Relaxed structures: Fm-3m PbS(111) on Pmn21 Cu2HgSiS4(010)

6 cells of PbS(111) on 2 of Cu2HgSiS4(010), with [1-21] along [100]; the film is strained by +4.1% and −0.9% in the plane and −1.8% along its normal. The learned potential PET-MAD placed the film on the substrate, for up to three pairs of terminations. DFT then relaxed up to 6 Å on each side of the interface, with the rest of the substrate held and the rest of the film rigid, and the same atoms of each slab alone.

The interface (32 Cu, 16 Hg, 42 Pb, 106 S and 16 Si atoms), relaxed in r2SCAN+rVV10:
212
Lattice="0 7.58 0 -12.498 0 0 0 0 64" pbc="T T F"
S -7.134 5.898 7.444
S -0.885 5.898 7.444
S -7.129 1.705 7.452
S -0.88 1.705 7.452
S -10.461 0.006 8.083
S -4.212 0.006 8.083
Cu -9.2 1.817 8.217
Cu -2.951 1.817 8.217
Cu -9.204 5.772 8.21
Cu -2.955 5.772 8.21
Si -6.332 0.009 8.454
Si -0.083 0.009 8.454
Hg -6.313 3.809 8.63
Hg -0.064 3.809 8.63
S -9.999 3.794 8.846
S -3.75 3.794 8.846
Hg -9.321 0.004 10.541
Hg -3.072 0.004 10.541
S -6.771 0.001 10.578
S -0.522 0.001 10.578
Si -9.4 3.795 10.904
Si -3.151 3.795 10.904
S -7.271 3.791 11.062
S -1.022 3.791 11.062
Cu -12.497 1.874 11.761
Cu -6.248 1.874 11.761
Cu -12.494 5.706 11.758
Cu -6.245 5.706 11.758
S -10.223 2.069 11.871
S -3.973 2.069 11.871
S -10.219 5.523 11.87
S -3.97 5.523 11.87
S -7.096 1.689 13.896
S -0.847 1.689 13.896
S -7.096 5.891 13.896
S -0.847 5.891 13.896
Cu -9.366 1.909 13.993
Cu -3.117 1.909 13.993
Cu -9.366 5.671 13.993
Cu -3.117 5.671 13.993
S -10.392 0 14.724
S -4.143 0 14.724
Si -6.273 0 14.921
Si -0.024 0 14.921
Hg -12.456 3.79 15.105
Hg -6.207 3.79 15.105
S -9.921 3.79 15.174
S -3.671 3.79 15.174
S -6.796 0 17.003
S -0.547 0 17.003
Hg -9.332 0 17.072
Hg -3.083 0 17.072
Si -9.398 3.79 17.256
Si -3.149 3.79 17.256
S -7.268 3.79 17.453
S -1.019 3.79 17.453
Cu -12.49 1.881 18.184
Cu -6.241 1.881 18.184
Cu -12.49 5.699 18.184
Cu -6.241 5.699 18.184
S -10.221 2.101 18.281
S -3.972 2.101 18.281
S -10.221 5.479 18.281
S -3.972 5.479 18.281
S -7.096 1.689 20.316
S -0.847 1.689 20.316
S -7.096 5.891 20.316
S -0.847 5.891 20.316
Cu -9.366 1.909 20.413
Cu -3.117 1.909 20.413
Cu -9.366 5.671 20.413
Cu -3.117 5.671 20.413
S -10.392 0 21.143
S -4.143 0 21.143
Si -6.273 0 21.341
Si -0.024 0 21.341
Hg -12.456 3.79 21.525
Hg -6.207 3.79 21.525
S -9.921 3.79 21.594
S -3.671 3.79 21.594
S -6.796 0 23.422
S -0.547 0 23.422
Hg -9.332 0 23.492
Hg -3.083 0 23.492
Si -9.398 3.79 23.675
Si -3.149 3.79 23.675
S -7.268 3.79 23.873
S -1.019 3.79 23.873
Cu -12.49 1.881 24.604
Cu -6.241 1.881 24.604
Cu -12.49 5.699 24.604
Cu -6.241 5.699 24.604
S -10.221 2.101 24.701
S -3.972 2.101 24.701
S -10.221 5.479 24.701
S -3.972 5.479 24.701
S -7.082 1.728 26.732
S -0.843 1.735 26.733
S -7.085 5.86 26.737
S -0.844 5.858 26.736
Cu -9.351 1.895 26.828
Cu -3.119 1.918 26.844
Cu -9.358 5.661 26.833
Cu -3.117 5.669 26.843
S -10.403 7.572 27.516
S -4.139 0.002 27.558
Si -6.271 0.006 27.704
Si -0.035 0.008 27.703
S -9.902 3.774 27.977
S -3.65 3.796 28.04
Hg -12.471 3.796 28.091
Hg -6.208 3.795 28.077
S -6.87 0.024 29.77
S -0.638 0.021 29.769
Hg -9.437 0.06 29.909
Hg -3.226 0.052 29.989
Si -9.439 3.796 30.08
Si -3.206 3.804 30.156
Cu -12.369 5.624 30.442
Cu -12.34 1.98 30.474
Cu -6.086 1.982 30.498
S -7.316 3.81 30.501
S -1.077 3.798 30.549
Cu -6.103 5.65 30.524
S -10.23 2.131 31.139
S -10.241 5.5 31.051
S -3.993 2.136 31.211
S -3.987 5.503 31.176
Pb -1.808 7.343 33.487
Pb -6.036 7.352 33.5
Pb -10.187 7.407 33.644
S -3.918 0.965 34.769
S -8.055 1.048 34.868
S -12.307 1.062 34.884
S -6.025 5.163 34.925
S -1.819 5.16 34.929
S -10.175 5.167 35.034
Pb -3.921 6.21 36.541
Pb -10.178 2.541 36.6
Pb -6.002 2.491 36.606
Pb -1.845 2.489 36.597
Pb -12.277 6.234 36.606
Pb -8.073 6.232 36.603
S -12.27 3.699 38.219
S -8.076 3.698 38.218
S -3.931 3.722 38.246
S -10.173 0.143 38.297
S -5.988 0.155 38.28
S -1.863 0.152 38.284
Pb -12.257 1.339 39.945
Pb -8.091 1.339 39.945
Pb -3.925 1.339 39.945
Pb -10.174 5.129 39.945
Pb -6.008 5.129 39.945
Pb -1.842 5.129 39.945
S -10.174 2.603 41.63
S -6.008 2.603 41.63
S -1.842 2.603 41.63
S -12.257 6.393 41.63
S -8.091 6.393 41.63
S -3.925 6.393 41.63
Pb -10.174 0.076 43.315
Pb -6.008 0.076 43.315
Pb -1.842 0.076 43.315
Pb -12.257 3.866 43.315
Pb -8.091 3.866 43.315
Pb -3.925 3.866 43.315
S -12.257 1.339 45.001
S -8.091 1.339 45.001
S -3.925 1.339 45.001
S -10.174 5.129 45.001
S -6.008 5.129 45.001
S -1.842 5.129 45.001
Pb -10.174 2.603 46.686
Pb -6.008 2.603 46.686
Pb -1.842 2.603 46.686
Pb -12.257 6.393 46.686
Pb -8.091 6.393 46.686
Pb -3.925 6.393 46.686
S -10.174 0.076 48.371
S -6.008 0.076 48.371
S -1.842 0.076 48.371
S -12.257 3.866 48.371
S -8.091 3.866 48.371
S -3.925 3.866 48.371
Pb -12.257 1.339 50.056
Pb -8.091 1.339 50.056
Pb -3.925 1.339 50.056
Pb -10.174 5.129 50.056
Pb -6.008 5.129 50.056
Pb -1.842 5.129 50.056
S -10.177 2.531 51.722
S -6.011 2.531 51.722
S -1.845 2.531 51.722
S -12.256 6.575 51.802
S -8.09 6.575 51.802
S -3.924 6.575 51.802
Pb -10.169 0.172 53.446
Pb -6.003 0.172 53.446
Pb -1.837 0.172 53.446
Pb -12.261 4.013 53.431
Pb -8.095 4.013 53.431
Pb -3.929 4.013 53.431
S -10.179 5.075 55.05
S -6.013 5.075 55.05
S -1.847 5.075 55.05
S -12.256 1.727 55.239
S -8.09 1.727 55.239
S -3.924 1.727 55.239
Pb -10.17 2.939 56.565
Pb -6.004 2.939 56.565
Pb -1.838 2.939 56.565

The strained slab of Fm-3m PbS(111) alone (42 Pb and 42 S atoms), relaxed in r2SCAN+rVV10:
84
Lattice="0 7.58 0 -12.498 0 0 0 0 38.4" pbc="T T F"
Pb -10.172 7.346 7.692
Pb -6.006 7.343 7.691
Pb -1.841 7.343 7.691
S -12.257 0.995 9
S -8.088 0.996 9
S -3.924 0.995 9
S -10.172 5.178 9.163
S -6.005 5.175 9.163
S -1.84 5.175 9.163
Pb -10.172 2.496 10.793
Pb -6.006 2.496 10.793
Pb -1.841 2.495 10.793
Pb -12.255 6.234 10.774
Pb -8.088 6.234 10.774
Pb -3.923 6.233 10.774
S -12.256 3.698 12.413
S -8.09 3.698 12.413
S -3.924 3.698 12.414
S -10.173 0.159 12.487
S -6.007 0.158 12.488
S -1.841 0.158 12.488
Pb -12.257 1.346 14.144
Pb -8.091 1.346 14.144
Pb -3.925 1.346 14.144
Pb -10.174 5.136 14.144
Pb -6.008 5.136 14.144
Pb -1.842 5.136 14.144
S -10.174 2.609 15.829
S -6.008 2.609 15.829
S -1.842 2.609 15.829
S -12.257 6.399 15.829
S -8.091 6.399 15.829
S -3.925 6.399 15.829
Pb -10.174 0.082 17.514
Pb -6.008 0.082 17.514
Pb -1.842 0.082 17.514
Pb -12.257 3.872 17.514
Pb -8.091 3.872 17.514
Pb -3.925 3.872 17.514
S -12.257 1.346 19.2
S -8.091 1.346 19.2
S -3.925 1.346 19.2
S -10.174 5.136 19.2
S -6.008 5.136 19.2
S -1.842 5.136 19.2
Pb -10.174 2.609 20.885
Pb -6.008 2.609 20.885
Pb -1.842 2.609 20.885
Pb -12.257 6.399 20.885
Pb -8.091 6.399 20.885
Pb -3.925 6.399 20.885
S -10.174 0.082 22.57
S -6.008 0.082 22.57
S -1.842 0.082 22.57
S -12.257 3.872 22.57
S -8.091 3.872 22.57
S -3.925 3.872 22.57
Pb -12.257 1.346 24.255
Pb -8.091 1.346 24.255
Pb -3.925 1.346 24.255
Pb -10.174 5.136 24.255
Pb -6.008 5.136 24.255
Pb -1.842 5.136 24.255
S -10.176 2.537 25.921
S -6.01 2.537 25.921
S -1.844 2.537 25.921
S -12.256 6.581 26.001
S -8.09 6.581 26.001
S -3.924 6.581 26.001
Pb -10.168 0.179 27.645
Pb -6.002 0.179 27.645
Pb -1.837 0.179 27.645
Pb -12.261 4.019 27.63
Pb -8.095 4.019 27.63
Pb -3.929 4.019 27.63
S -10.179 5.081 29.248
S -6.013 5.081 29.248
S -1.847 5.081 29.248
S -12.256 1.733 29.438
S -8.09 1.733 29.438
S -3.924 1.733 29.438
Pb -10.169 2.945 30.764
Pb -6.003 2.945 30.764
Pb -1.837 2.945 30.764
